Relaxed crystal structures

Rb2AsP2 (Fmmm), relaxed in r2SCAN+rVV10:
{"group": "Fmmm", "cell": {"a": 9.104, "b": 9.752, "c": 14.56}, "sites": [["Rb", "8f", 0.25, 0.25, 0.25], ["Rb", "8h", 0, 0.2227, 0], ["As", "8i", 0, 0, 0.3452], ["P", "16n", 0.2145, 0, 0.4263]]}

Ba2Si2P (Fmmm), relaxed in r2SCAN+rVV10:
{"group": "Fmmm", "cell": {"a": 8.964, "b": 9.007, "c": 14.936}, "sites": [["Ba", "8f", 0.25, 0.25, 0.25], ["Ba", "8h", 0, 0.2326, 0], ["P", "8i", 0, 0, 0.3469], ["Si", "16n", 0.2245, 0, 0.4214]]}

NaBaBP2 (Fmmm), relaxed in r2SCAN:
{"group": "Fmmm", "cell": {"a": 7.66, "b": 8.314, "c": 16.425}, "sites": [["Na", "8f", 0.25, 0.25, 0.25], ["Ba", "8h", 0, 0.2348, 0], ["B", "8i", 0, 0, 0.3707], ["P", "16n", 0.2301, 0, 0.3791]]}

KNaNiP2 (Fmmm), relaxed in r2SCAN:
{"group": "Fmmm", "cell": {"a": 5.851, "b": 9.697, "c": 14.505}, "sites": [["Na", "8f", 0.25, 0.25, 0.25], ["K", "8h", 0, 0.2022, 0], ["Ni", "8i", 0, 0, 0.2262], ["P", "16n", 0.1891, 0, 0.365]]}

Rb2As2P (Fmmm), relaxed in r2SCAN+rVV10:
{"group": "Fmmm", "cell": {"a": 8.919, "b": 9.968, "c": 15.066}, "sites": [["Rb", "8f", 0.25, 0.25, 0.25], ["Rb", "8h", 0, 0.2336, 0], ["P", "8i", 0, 0, 0.3458], ["As", "16n", 0.2219, 0, 0.4205]]}
